Relaxed point defects in Al3TeS2 (Cm)

Each is one defect in a periodic cell, named by the atoms that it adds and removes. Nearby atoms may have rearranged, and its site needn't be the most stable one. Unless it was free, the lattice is the bulk crystal's, which may come from another functional.

One Al vacancy (Al23S16Te8, charge -1), loosely relaxed in r2SCAN+rVV10:
47
Lattice="0 -11.2067 0 5.4961 -5.6034 -8.35 7.4306 -5.6034 8.1857" pbc="T T T"
S 5.515 -9.283 -6.065
S 5.421 -13.045 -5.951
Te 5.436 -5.646 -5.8
Te 9.705 -16.882 -2.688
Te 6.475 -11.328 -2.722
S 9.715 -13.155 -2.599
S 6.458 -15.119 -2.515
S 3.16 -13.127 -2.459
S 9.723 -9.293 -2.502
Te 3.245 -5.722 -2.473
S 6.435 -7.683 -1.96
S 3.386 -9.432 -1.945
Al 8.899 -11.249 -1.583
Al 8.523 -14.82 -1.482
Al 5.27 -13.396 -1.527
Al 11.769 -20.409 -1.406
Al 2.07 -3.624 -1.325
Al 2.304 -11.345 -1.199
Al 8.646 -7.641 -1.245
Al 5.573 -5.627 -1.19
Al 2.055 -7.657 -1.116
Al 5.495 -9.569 -1.046
Al 5.241 -13.175 1.02
Al 8.803 -11.091 0.965
Al 12.053 -16.776 1.136
Al 8.485 -14.702 1.114
Al 11.689 -13.205 1.09
Al 11.727 -20.375 1.185
Al 8.54 -7.496 1.32
Al 2.097 -3.546 1.256
Al 2.301 -11.18 1.357
Te 6.167 -10.664 1.396
Al 2.034 -7.687 1.425
Al 5.664 -5.506 1.363
S 9.589 -12.945 2.109
S 9.663 -9.335 2.218
S 6.481 -14.688 2.251
S 3.302 -13.064 2.278
S 3.136 -9.367 2.336
S 6.564 -7.29 2.315
Te 9.767 -16.625 2.441
Te 3.257 -5.565 2.499
Te 7.431 -16.826 5.667
S 7.433 -9.393 5.82
S 7.478 -13.124 5.882
Al 6.564 -11.25 6.907
Al 6.247 -7.682 6.856

One Al vacancy (Al23S16Te8, charge -3), relaxed in r2SCAN+rVV10:
47
Lattice="0 -11.2067 0 5.4961 -5.6034 -8.35 7.4306 -5.6034 8.1857" pbc="T T T"
Al 4.681 -11.209 -7.097
S 5.53 -13.074 -6.06
S 5.543 -9.341 -6.043
Te 5.494 -5.657 -5.927
Te 9.695 -16.825 -2.616
S 6.433 -14.939 -2.456
S 9.643 -13.075 -2.516
S 3.173 -9.368 -2.497
S 6.482 -7.432 -2.549
Te 3.221 -5.627 -2.492
S 3.205 -13.06 -2.375
Te 6.376 -11.09 -2.401
S 9.668 -9.326 -2.449
Al 11.702 -13.274 -1.473
Al 11.74 -20.363 -1.433
Al 8.49 -14.767 -1.426
Al 8.803 -11.212 -1.386
Al 8.429 -7.64 -1.389
Al 5.657 -5.667 -1.357
Al 5.288 -13.249 -1.337
Al 2.388 -11.142 -1.303
Al 2.108 -7.751 -1.289
Al 2.052 -3.554 -1.322
Al 5.138 -8.889 -0.91
Al 11.751 -20.371 1.129
Al 11.717 -13.286 1.103
Al 8.507 -14.781 1.164
Al 5.355 -13.231 1.221
Al 8.777 -11.234 1.183
Al 8.397 -7.667 1.204
Al 5.7 -5.755 1.233
Al 2.101 -3.563 1.242
Al 2.444 -11.114 1.294
Al 2.171 -7.802 1.285
S 6.488 -14.965 2.239
S 9.704 -13.106 2.217
Te 6.411 -11.087 2.187
S 9.709 -9.344 2.182
Te 9.774 -16.826 2.286
S 3.271 -13.077 2.265
S 6.582 -7.393 2.431
Te 3.283 -5.634 2.385
S 3.117 -9.385 2.495
Te 7.412 -16.823 5.716
S 7.435 -13.088 5.846
S 7.427 -9.335 5.795
Al 6.586 -11.206 6.875

One Al vacancy (Al23S16Te8, charge -2, atomic moments summing to 0.4 μB), loosely relaxed in r2SCAN+rVV10:
47
Lattice="0 -11.2067 0 5.4961 -5.6034 -8.35 7.4306 -5.6034 8.1857" pbc="T T T"
S 5.476 -13.058 -5.993
S 5.525 -9.318 -6.047
Te 5.473 -5.641 -5.858
Te 9.701 -16.852 -2.669
Te 6.43 -11.218 -2.552
S 6.45 -15.015 -2.496
S 9.678 -13.113 -2.549
S 9.694 -9.31 -2.478
Te 3.23 -5.665 -2.494
S 3.184 -13.088 -2.414
S 6.441 -7.546 -2.281
S 3.281 -9.372 -2.224
Al 11.722 -13.276 -1.476
Al 8.856 -11.23 -1.468
Al 11.754 -20.387 -1.426
Al 8.507 -14.796 -1.45
Al 5.277 -13.326 -1.416
Al 2.338 -11.236 -1.259
Al 8.535 -7.633 -1.329
Al 5.618 -5.626 -1.283
Al 2.061 -3.583 -1.32
Al 2.054 -7.683 -1.214
Al 5.348 -9.265 -0.96
Al 12.077 -16.798 1.116
Al 5.311 -13.215 1.144
Al 11.715 -13.244 1.106
Al 8.792 -11.181 1.097
Al 11.742 -20.37 1.156
Al 8.496 -14.746 1.15
Al 8.474 -7.59 1.247
Al 2.371 -11.15 1.314
Al 5.674 -5.617 1.297
Al 2.096 -3.551 1.255
Al 2.084 -7.726 1.35
Te 6.308 -10.911 1.837
S 9.663 -13.04 2.179
S 9.694 -9.341 2.2
S 6.491 -14.848 2.273
S 3.281 -13.069 2.276
S 6.55 -7.371 2.324
Te 9.762 -16.739 2.366
S 3.167 -9.364 2.358
Te 3.261 -5.593 2.455
Te 7.411 -16.832 5.674
S 7.44 -13.098 5.846
S 7.428 -9.357 5.811
Al 6.568 -11.222 6.888

One Te vacancy (Al24S16Te7, charge +2), relaxed in r2SCAN+rVV10:
47
Lattice="0 -11.2067 0 5.4961 -5.6034 -8.35 7.4306 -5.6034 8.1857" pbc="T T T"
Al 4.726 -11.21 -6.965
S 5.532 -13.095 -5.956
S 5.534 -9.32 -5.965
Te 5.529 -5.609 -5.881
Te 6.437 -11.211 -2.595
S 6.464 -14.96 -2.512
S 3.196 -13.068 -2.46
S 9.675 -13.133 -2.547
S 3.193 -9.35 -2.467
S 9.676 -9.29 -2.545
S 6.454 -7.458 -2.507
Te 3.209 -5.608 -2.531
Al 8.86 -11.211 -1.461
Al 11.733 -20.345 -1.419
Al 5.231 -13.262 -1.392
Al 11.731 -13.279 -1.421
Al 5.226 -9.157 -1.396
Al 5.605 -5.601 -1.355
Al 8.25 -14.359 -1.269
Al 2.335 -11.206 -1.348
Al 8.238 -8.075 -1.267
Al 2.051 -7.688 -1.343
Al 2.064 -3.524 -1.336
Al 11.758 -20.362 1.162
Al 5.278 -13.254 1.203
Al 11.751 -13.262 1.158
Al 2.381 -11.205 1.231
Al 8.852 -11.209 1.168
Al 5.275 -9.157 1.203
Al 5.617 -5.599 1.225
Al 8.486 -14.713 1.266
Al 2.061 -7.664 1.257
Al 8.486 -7.707 1.261
Al 2.072 -3.54 1.264
Te 9.728 -16.815 2.249
S 6.459 -14.933 2.298
S 3.259 -13.059 2.306
S 9.716 -13.063 2.261
S 9.721 -9.354 2.255
S 3.253 -9.347 2.303
S 6.458 -7.476 2.293
Te 6.489 -11.204 2.372
Te 3.266 -5.605 2.427
Te 7.365 -16.812 5.682
S 7.38 -13.065 5.767
S 7.394 -9.356 5.777
Al 7.083 -11.211 7.035

One Te vacancy (Al24S16Te7, charge -2), loosely relaxed in r2SCAN+rVV10:
47
Lattice="0 -11.2067 0 5.4961 -5.6034 -8.35 7.4306 -5.6034 8.1857" pbc="T T T"
Al 4.862 -15.953 -7.162
Al 4.695 -11.115 -6.975
S 5.516 -13.006 -6.023
S 5.473 -9.086 -6.037
Te 9.678 -16.846 -2.576
Te 6.439 -11.199 -2.59
Te 3.229 -5.621 -2.575
S 3.202 -13.085 -2.459
S 9.635 -13.079 -2.504
S 6.42 -14.94 -2.437
S 9.751 -9.358 -2.361
S 3.198 -9.288 -2.429
S 6.474 -7.478 -2.375
Al 8.495 -14.765 -1.401
Al 5.23 -13.23 -1.376
Al 2.354 -11.193 -1.362
Al 8.823 -11.224 -1.356
Al 2.029 -3.559 -1.367
Al 11.86 -20.608 -1.32
Al 5.241 -9.175 -1.345
Al 8.541 -7.679 -1.304
Al 2.058 -7.636 -1.25
Al 5.583 -5.6 -1.346
Al 11.679 -12.946 1.056
Al 8.483 -14.746 1.172
Al 5.159 -13.141 1.201
Al 8.905 -11.176 1.204
Al 2.054 -10.927 1.201
Al 5.251 -9.142 1.23
Al 5.591 -5.566 1.225
Al 1.994 -3.426 1.225
Al 8.659 -7.739 1.258
Al 2.004 -7.562 1.319
S 6.411 -14.863 2.225
S 9.662 -13.093 2.221
S 3.075 -12.866 2.217
S 9.91 -9.413 2.183
S 6.511 -7.456 2.224
S 3.236 -9.243 2.325
Te 9.723 -16.78 2.353
Te 6.468 -11.184 2.393
Te 3.238 -5.472 2.444
Te 7.438 -16.914 5.504
S 7.413 -9.416 5.755
S 7.368 -13.146 6.012
Al 6.248 -7.7 6.856
Al 6.561 -11.183 6.987

One Te vacancy (Al24S16Te7, charge -4), loosely relaxed in r2SCAN+rVV10:
47
Lattice="0 -11.2067 0 5.4961 -5.6034 -8.35 7.4306 -5.6034 8.1857" pbc="T T T"
Al 4.79 -15.354 -7.108
Al 4.705 -11.218 -6.991
S 5.528 -13.148 -6.037
S 5.436 -9.305 -5.955
S 9.614 -13.116 -2.582
Te 9.643 -16.835 -2.528
S 3.155 -13.077 -2.466
Te 6.431 -11.226 -2.472
S 9.685 -9.318 -2.506
Te 3.212 -5.629 -2.509
S 6.388 -14.934 -2.364
S 3.157 -9.364 -2.379
S 6.414 -7.49 -2.381
Al 11.703 -13.28 -1.458
Al 11.783 -20.512 -1.401
Al 8.486 -14.715 -1.362
Al 8.898 -11.23 -1.41
Al 5.137 -13.25 -1.291
Al 2.209 -11.255 -1.281
Al 5.188 -9.172 -1.283
Al 8.492 -7.717 -1.345
Al 5.572 -5.616 -1.286
Al 1.986 -3.531 -1.323
Al 2.013 -7.693 -1.242
Al 9.877 -11.246 0.93
Al 12.113 -12.826 1.015
Al 1.68 -2.946 1.132
Al 8.548 -14.627 1.215
Al 1.654 -11.217 1.223
Al 8.597 -7.792 1.226
Al 5.119 -13.138 1.293
Al 5.19 -9.219 1.297
Al 2.085 -7.64 1.327
Al 5.583 -5.602 1.28
S 6.448 -14.876 2.227
Te 6.595 -11.203 2.196
S 9.973 -9.353 2.203
S 6.502 -7.508 2.244
Te 9.688 -16.815 2.266
S 9.868 -13.1 2.251
S 3.175 -9.354 2.327
Te 3.204 -5.476 2.327
S 3.097 -12.879 2.382
Te 7.355 -16.885 5.506
S 7.381 -9.412 5.764
S 7.388 -13.105 5.878
Al 6.575 -11.219 6.958

One Te vacancy (Al24S16Te7, charge +1, atomic moments summing to 0.2 μB), relaxed in r2SCAN+rVV10:
47
Lattice="0 -11.2067 0 5.4961 -5.6034 -8.35 7.4306 -5.6034 8.1857" pbc="T T T"
Al 4.607 -11.211 -6.95
S 5.524 -13.088 -5.991
S 5.526 -9.327 -6.006
Te 5.54 -5.605 -5.854
Te 6.431 -11.222 -2.649
Te 3.219 -5.615 -2.588
S 6.513 -14.977 -2.466
S 9.65 -13.162 -2.487
S 9.658 -9.26 -2.477
S 6.5 -7.442 -2.457
S 3.201 -13.092 -2.422
S 3.197 -9.317 -2.421
Al 8.796 -11.212 -1.451
Al 11.73 -20.37 -1.43
Al 5.286 -13.266 -1.402
Al 11.718 -13.263 -1.432
Al 2.343 -11.205 -1.36
Al 5.282 -9.161 -1.403
Al 5.592 -5.599 -1.372
Al 8.475 -14.742 -1.311
Al 8.456 -7.7 -1.304
Al 2.022 -7.629 -1.339
Al 2.045 -3.579 -1.339
Al 11.77 -20.381 1.144
Al 11.765 -13.238 1.137
Al 8.81 -11.207 1.144
Al 5.305 -13.246 1.181
Al 2.375 -11.205 1.218
Al 5.296 -9.162 1.183
Al 2.063 -7.644 1.245
Al 5.594 -5.6 1.207
Al 2.077 -3.556 1.248
Al 8.545 -14.804 1.262
Al 8.542 -7.614 1.265
S 9.715 -13.063 2.209
S 9.718 -9.353 2.208
S 6.476 -14.94 2.258
S 3.271 -13.062 2.274
S 3.258 -9.343 2.273
S 6.471 -7.47 2.26
Te 6.469 -11.2 2.406
Te 9.727 -16.813 2.491
Te 3.254 -5.605 2.452
Te 7.369 -16.827 5.661
S 7.334 -13.033 5.825
S 7.355 -9.38 5.83
Al 6.669 -11.203 7.015

One Te vacancy (Al24S16Te7, charge -1, atomic moments summing to 0.3 μB), loosely relaxed in r2SCAN+rVV10:
47
Lattice="0 -11.2067 0 5.4961 -5.6034 -8.35 7.4306 -5.6034 8.1857" pbc="T T T"
Al 4.697 -15.444 -7.061
Al 4.655 -11.203 -7.006
S 5.498 -13.219 -6.085
S 5.475 -9.147 -6.072
Te 9.677 -16.839 -2.601
Te 6.429 -11.221 -2.624
Te 3.237 -5.617 -2.611
S 6.428 -14.928 -2.402
S 3.183 -13.074 -2.404
S 9.661 -13.081 -2.445
S 3.2 -9.312 -2.402
S 9.721 -9.35 -2.41
S 6.454 -7.479 -2.375
Al 8.507 -14.784 -1.374
Al 2.271 -11.188 -1.378
Al 8.795 -11.206 -1.382
Al 5.236 -13.219 -1.349
Al 5.262 -9.196 -1.35
Al 8.535 -7.667 -1.342
Al 2.063 -7.619 -1.291
Al 5.57 -5.597 -1.34
Al 2.061 -3.589 -1.328
Al 11.816 -12.835 1.098
Al 8.524 -14.756 1.198
Al 5.193 -13.152 1.231
Al 8.852 -11.198 1.188
Al 2.004 -11.02 1.198
Al 5.269 -9.184 1.229
Al 8.645 -7.71 1.224
Al 5.59 -5.591 1.235
Al 2.054 -7.609 1.282
Al 2.029 -3.495 1.252
S 6.433 -14.887 2.24
S 9.746 -13.061 2.19
S 3.081 -12.902 2.227
S 9.906 -9.423 2.165
S 6.518 -7.485 2.225
S 3.213 -9.325 2.287
Te 9.738 -16.804 2.4
Te 6.486 -11.187 2.455
Te 3.238 -5.541 2.489
Te 7.412 -16.866 5.443
S 7.388 -13.113 5.936
S 7.406 -9.356 5.853
Al 6.342 -14.95 6.948
Al 6.284 -7.582 6.881
Al 6.548 -11.205 6.96

One Te vacancy (Al24S16Te7, charge -3, atomic moments summing to 0.3 μB), relaxed in r2SCAN+rVV10:
47
Lattice="0 -11.2067 0 5.4961 -5.6034 -8.35 7.4306 -5.6034 8.1857" pbc="T T T"
Al 4.673 -11.19 -6.973
S 5.485 -13.172 -6.054
S 5.473 -9.198 -6.033
Te 3.215 -5.616 -2.551
Te 9.666 -16.818 -2.542
S 3.169 -13.084 -2.462
S 9.671 -13.092 -2.499
Te 6.445 -11.208 -2.526
S 3.183 -9.326 -2.452
S 9.699 -9.317 -2.466
S 6.415 -14.925 -2.394
S 6.429 -7.479 -2.38
Al 8.497 -14.725 -1.357
Al 8.884 -11.208 -1.381
Al 5.18 -13.232 -1.331
Al 2.269 -11.209 -1.347
Al 5.199 -9.176 -1.33
Al 2.035 -7.674 -1.293
Al 8.506 -7.686 -1.339
Al 5.568 -5.596 -1.327
Al 2.029 -3.535 -1.307
Al 12.07 -21.05 1.096
Al 11.991 -12.68 1.068
Al 9.542 -11.211 1.069
Al 8.523 -14.668 1.22
Al 5.164 -13.144 1.248
Al 1.79 -11.168 1.173
Al 5.198 -9.241 1.247
Al 8.566 -7.741 1.231
Al 5.569 -5.59 1.244
Al 2.005 -7.714 1.272
Al 1.983 -3.44 1.258
S 6.421 -14.887 2.236
S 9.894 -9.304 2.246
S 6.449 -7.497 2.224
Te 9.681 -16.801 2.32
S 9.831 -13.118 2.26
S 3.104 -12.944 2.287
Te 6.6 -11.206 2.251
S 3.149 -9.41 2.283
Te 3.195 -5.582 2.418
Te 7.394 -16.836 5.469
S 7.395 -9.362 5.845
S 7.382 -13.083 5.899
Al 6.291 -7.579 6.924
Al 6.316 -14.898 6.957
Al 6.568 -11.199 6.986

One S vacancy (Al24S15Te8, charge -2), loosely relaxed in r2SCAN+rVV10:
47
Lattice="0 -11.2067 0 5.4961 -5.6034 -8.35 7.4306 -5.6034 8.1857" pbc="T T T"
Al 4.661 -14.14 -7.002
S 5.477 -9.499 -6.029
Te 5.491 -5.57 -5.893
Te 9.674 -16.809 -2.629
Te 6.488 -11.23 -2.597
Te 3.239 -5.585 -2.637
S 3.228 -9.371 -2.469
S 6.453 -14.926 -2.428
S 3.214 -13.078 -2.398
S 9.69 -13.068 -2.431
S 9.757 -9.302 -2.389
S 6.455 -7.48 -2.429
Al 8.512 -14.764 -1.38
Al 11.765 -13.273 -1.388
Al 5.278 -13.236 -1.351
Al 8.865 -11.175 -1.368
Al 5.26 -9.181 -1.385
Al 8.527 -7.629 -1.352
Al 5.566 -5.606 -1.387
Al 11.862 -20.231 -1.309
Al 2.363 -11.2 -1.325
Al 2.139 -7.64 -1.324
Al 2.046 -3.582 -1.339
Al 11.924 -17.098 1.106
Al 8.46 -14.736 1.193
Al 11.789 -13.324 1.182
Al 5.261 -13.242 1.219
Al 8.929 -11.13 1.203
Al 5.264 -9.194 1.179
Al 1.827 -7.887 1.209
Al 8.548 -7.634 1.212
Al 5.502 -5.643 1.189
Al 2.328 -11.265 1.255
Al 2.007 -3.66 1.252
S 6.394 -14.961 2.24
S 9.71 -13.067 2.208
S 9.842 -9.263 2.172
S 6.441 -7.488 2.228
S 3.207 -13.151 2.285
S 3.273 -9.434 2.264
Te 9.62 -16.747 2.395
Te 6.526 -11.209 2.397
Te 3.134 -5.754 2.393
Te 7.385 -16.788 5.76
S 7.481 -13.017 5.786
S 7.424 -9.3 5.785
Al 6.583 -11.181 6.911

One interstitial Al atom (Al25S16Te8, charge +3), loosely relaxed in r2SCAN+rVV10:
49
Lattice="0 -11.2067 0 5.4961 -5.6034 -8.35 7.4306 -5.6034 8.1857" pbc="T T T"
Al 4.872 -11.199 -7.076
S 5.54 -13.062 -5.935
S 5.542 -9.343 -5.931
Te 5.503 -5.607 -5.876
Te 9.68 -16.822 -2.658
Te 3.121 -5.611 -2.622
S 6.418 -14.918 -2.53
S 9.678 -13.054 -2.529
Te 6.437 -11.216 -2.529
S 9.688 -9.355 -2.534
S 6.407 -7.49 -2.513
S 3.216 -13.073 -2.364
S 3.217 -9.334 -2.385
Al 5.523 -5.593 -1.558
Al 8.481 -14.757 -1.529
Al 8.475 -7.665 -1.524
Al 11.63 -20.21 -1.369
Al 11.616 -13.425 -1.365
Al 5.291 -13.289 -1.353
Al 8.833 -11.199 -1.395
Al 5.287 -9.136 -1.36
Al 2.04 -7.64 -1.297
Al 2.044 -3.571 -1.296
Al 2.568 -11.196 -1.222
Al 8.591 -14.697 1.036
Al 8.584 -7.717 1.033
Al 5.45 -5.595 0.99
Al 11.739 -20.327 1.205
Al 11.733 -13.294 1.202
Al 8.861 -11.201 1.189
Al 5.224 -13.162 1.256
Al 5.216 -9.259 1.256
Al 2.077 -7.655 1.293
Al 2.079 -3.549 1.299
Al 2.401 -11.199 1.359
S 6.552 -15.063 2.209
S 6.542 -7.348 2.201
Te 9.73 -16.813 2.263
S 9.682 -13.096 2.265
S 9.685 -9.308 2.266
S 3.248 -13.084 2.404
S 3.247 -9.318 2.411
Te 6.519 -11.208 2.474
Te 3.289 -5.606 2.482
Al 7.409 -16.815 3.482
S 7.402 -13.087 5.825
S 7.408 -9.322 5.819
Te 7.419 -16.827 6.062
Al 6.558 -11.201 6.858

One interstitial Al atom (Al25S16Te8, charge -1), loosely relaxed in r2SCAN+rVV10:
49
Lattice="0 -11.2067 0 5.4961 -5.6034 -8.35 7.4306 -5.6034 8.1857" pbc="T T T"
S 5.434 -13.075 -6.025
S 5.509 -9.366 -6.042
Te 5.486 -5.6 -5.823
Te 9.614 -16.872 -2.599
Te 6.359 -11.174 -2.643
S 3.06 -13.075 -2.486
S 9.614 -9.36 -2.516
Te 3.187 -5.639 -2.522
S 6.368 -14.878 -2.359
S 3.157 -9.359 -2.404
S 6.385 -7.457 -2.407
S 9.556 -13.177 -2.257
Al 11.69 -20.386 -1.488
Al 11.756 -13.262 -1.389
Al 5.085 -13.19 -1.406
Al 2.24 -11.224 -1.358
Al 8.719 -11.178 -1.376
Al 5.217 -9.162 -1.365
Al 8.461 -7.697 -1.389
Al 1.972 -7.681 -1.335
Al 5.566 -5.566 -1.328
Al 2.013 -3.581 -1.327
Al 7.74 -13.795 -0.818
Al 10.023 -15.258 -0.501
Al 12.001 -16.777 1.028
Al 11.717 -20.393 1.117
Al 11.71 -13.309 1.118
Al 5.354 -13.213 1.129
Al 2.296 -11.251 1.234
Al 8.723 -11.256 1.164
Al 5.224 -9.178 1.208
Al 1.958 -7.68 1.236
Al 8.469 -7.72 1.185
Al 5.55 -5.62 1.24
Al 2.068 -3.555 1.249
Al 8.408 -14.713 1.454
S 9.684 -9.373 2.219
S 3.244 -13.074 2.279
S 9.714 -13.028 2.303
S 3.178 -9.363 2.265
S 6.421 -7.5 2.264
Te 9.673 -16.895 2.404
S 6.325 -14.955 2.37
Te 3.19 -5.66 2.441
Te 6.418 -11.183 2.454
Te 7.31 -16.837 5.592
S 7.403 -13.161 5.716
S 7.395 -9.348 5.817
Al 6.57 -11.295 6.818

One interstitial Al atom (Al25S16Te8, charge -3), relaxed in r2SCAN+rVV10:
49
Lattice="0 -11.2067 0 5.4961 -5.6034 -8.35 7.4306 -5.6034 8.1857" pbc="T T T"
S 5.56 -13.034 -5.991
S 5.58 -9.396 -5.964
Te 5.645 -5.619 -5.782
Te 9.559 -16.817 -2.819
Te 6.401 -11.208 -2.68
S 6.377 -14.923 -2.487
S 9.634 -9.332 -2.479
S 6.388 -7.46 -2.489
Te 3.147 -5.597 -2.525
S 3.191 -13.082 -2.378
S 9.634 -13.089 -2.429
S 3.207 -9.313 -2.394
Al 8.48 -14.829 -1.437
Al 5.277 -13.222 -1.38
Al 2.28 -11.19 -1.376
Al 8.772 -11.194 -1.395
Al 5.292 -9.174 -1.39
Al 1.914 -7.669 -1.374
Al 8.501 -7.604 -1.438
Al 5.575 -5.59 -1.408
Al 1.914 -3.531 -1.354
Al 11.323 -19.619 -1.148
Al 11.275 -14.086 -1.073
Al 11.584 -11.243 -0.434
Al 12.022 -16.801 0.988
Al 8.662 -14.803 1.077
Al 9.035 -11.196 1.077
Al 8.651 -7.627 1.072
Al 5.707 -5.591 1.149
Al 11.756 -20.322 1.202
Al 11.761 -13.317 1.243
Al 5.4 -13.227 1.181
Al 2.437 -11.196 1.201
Al 5.398 -9.169 1.176
Al 2.035 -7.646 1.195
Al 2.053 -3.561 1.214
S 6.555 -14.941 2.21
S 3.315 -13.088 2.216
S 3.312 -9.303 2.217
S 6.554 -7.452 2.207
S 9.693 -13.086 2.252
S 9.712 -9.319 2.253
Te 3.32 -5.618 2.346
Te 9.765 -16.821 2.375
Te 6.555 -11.196 2.404
Te 7.408 -16.829 5.657
S 7.345 -13.075 5.704
S 7.33 -9.34 5.756
Al 6.432 -11.23 6.819

One interstitial Al atom (Al25S16Te8, charge -2, atomic moments summing to 0.2 μB), loosely relaxed in r2SCAN+rVV10:
49
Lattice="0 -11.2067 0 5.4961 -5.6034 -8.35 7.4306 -5.6034 8.1857" pbc="T T T"
S 5.513 -13.021 -6.033
S 5.591 -9.411 -5.893
Te 5.575 -5.559 -5.935
Te 9.597 -16.817 -2.732
Te 6.427 -11.21 -2.659
S 6.379 -14.909 -2.49
S 9.627 -9.32 -2.529
S 6.416 -7.434 -2.477
Te 3.181 -5.549 -2.548
S 3.171 -13.064 -2.374
S 9.674 -13.11 -2.387
S 3.242 -9.28 -2.431
Al 8.441 -14.804 -1.411
Al 5.267 -13.208 -1.371
Al 8.816 -11.189 -1.389
Al 2.366 -11.138 -1.364
Al 5.313 -9.157 -1.395
Al 1.974 -7.626 -1.404
Al 8.51 -7.624 -1.431
Al 5.576 -5.567 -1.396
Al 1.94 -3.526 -1.311
Al 11.234 -14.192 -0.988
Al 11.542 -11.447 -0.353
Al 11.711 -20.199 0.973
Al 11.994 -16.743 1.019
Al 8.609 -14.782 1.118
Al 8.948 -11.183 1.099
Al 8.563 -7.611 1.108
Al 5.374 -13.207 1.202
Al 2.45 -11.175 1.204
Al 5.352 -9.147 1.179
Al 2.003 -7.626 1.184
Al 5.655 -5.565 1.172
Al 11.716 -13.414 1.328
Al 2.063 -3.538 1.263
S 6.514 -14.925 2.247
S 3.278 -9.278 2.228
S 9.744 -9.29 2.16
S 6.514 -7.435 2.225
S 3.298 -13.054 2.26
S 9.656 -13.063 2.286
Te 9.72 -16.807 2.389
Te 6.526 -11.159 2.417
Te 3.285 -5.615 2.381
S 7.439 -13.021 5.586
Te 7.409 -16.772 5.706
S 7.331 -9.343 5.838
Al 6.212 -14.555 6.803
Al 6.491 -11.304 6.838

One interstitial Te atom (Al24S16Te9, charge +2), loosely relaxed in r2SCAN+rVV10:
49
Lattice="0 -11.2067 0 5.4961 -5.6034 -8.35 7.4306 -5.6034 8.1857" pbc="T T T"
S 5.547 -13.067 -6.059
S 5.551 -9.383 -5.921
Te 5.538 -5.684 -5.923
Al 5.52 -5.629 -3.182
S 6.263 -14.679 -3.118
Te 9.795 -16.991 -2.925
Te 3.013 -5.638 -2.678
S 6.524 -7.557 -2.56
Te 6.404 -11.214 -2.459
S 9.657 -13.103 -2.404
S 9.667 -9.358 -2.447
S 3.212 -9.34 -2.4
Al 8.371 -14.931 -2.327
S 3.22 -13.093 -2.264
Al 11.699 -20.422 -1.383
Al 11.751 -13.332 -1.401
Al 8.793 -11.183 -1.367
Al 8.563 -7.575 -1.365
Al 5.313 -13.353 -1.318
Al 2.378 -11.185 -1.272
Al 5.249 -9.093 -1.341
Al 2.063 -7.686 -1.293
Al 2.035 -3.587 -1.285
Te 7.398 -16.045 -0.105
Al 11.718 -20.35 1.177
Al 12.025 -16.79 1.174
Al 11.752 -13.415 1.151
Al 8.859 -11.203 1.176
Al 5.319 -9.092 1.237
Al 8.628 -7.618 1.239
Al 5.372 -13.314 1.311
Al 2.493 -11.189 1.292
Al 2.112 -7.666 1.257
Al 2.066 -3.583 1.284
Al 5.734 -5.466 1.888
Al 8.449 -14.975 2.013
S 9.715 -13.131 2.205
S 3.274 -13.095 2.297
S 9.738 -9.387 2.302
Te 6.521 -11.176 2.36
S 3.292 -9.318 2.378
S 6.574 -7.504 2.386
Te 3.246 -5.619 2.521
Te 9.889 -16.993 2.748
S 6.366 -14.748 2.939
Te 7.409 -16.869 5.802
S 7.418 -9.358 5.829
S 7.381 -13.091 5.972
Al 6.5 -11.17 6.93

One interstitial Te atom (Al24S16Te9, charge +4), loosely relaxed in r2SCAN+rVV10:
49
Lattice="0 -11.2067 0 5.4961 -5.6034 -8.35 7.4306 -5.6034 8.1857" pbc="T T T"
Al 4.694 -11.23 -7.018
S 5.498 -9.301 -6.033
S 5.462 -13.141 -5.92
Te 5.534 -5.665 -5.85
Al 8.858 -11.124 -3.314
Te 6.27 -10.933 -3.087
S 9.858 -13.119 -2.962
S 6.41 -15.113 -2.875
S 9.727 -9.215 -2.56
Al 5.346 -13.205 -2.494
Te 3.214 -5.605 -2.464
S 3.161 -13.057 -2.355
S 6.364 -7.469 -2.368
Te 9.628 -16.817 -2.303
S 3.219 -9.308 -2.34
Al 8.435 -14.579 -2.01
Al 11.682 -13.188 -1.44
Al 5.59 -5.55 -1.351
Al 2.368 -11.141 -1.261
Al 5.256 -9.177 -1.281
Al 8.389 -7.74 -1.347
Al 2.018 -7.644 -1.265
Al 2.048 -3.586 -1.272
Te 7.461 -12.986 -0.04
Al 11.802 -20.455 1.099
Al 11.686 -13.236 1.155
Al 8.462 -7.739 1.174
Al 2.38 -11.178 1.284
Al 5.286 -9.21 1.32
Al 1.973 -7.761 1.308
Al 5.718 -5.568 1.265
Al 2.022 -3.487 1.258
Al 8.462 -14.698 1.88
Al 8.71 -11.382 1.938
Al 5.495 -13.202 1.998
S 9.725 -9.417 2.159
Te 9.724 -16.889 2.316
S 3.287 -13.064 2.31
S 6.469 -7.479 2.292
Te 3.254 -5.609 2.331
S 3.24 -9.349 2.39
S 9.886 -13.139 2.702
S 6.404 -15.108 2.776
Te 6.397 -11.009 3.011
Te 7.471 -16.847 5.7
S 7.419 -13.066 5.84
S 7.4 -9.303 5.941
Al 6.301 -14.805 6.881
Al 6.631 -11.212 6.982
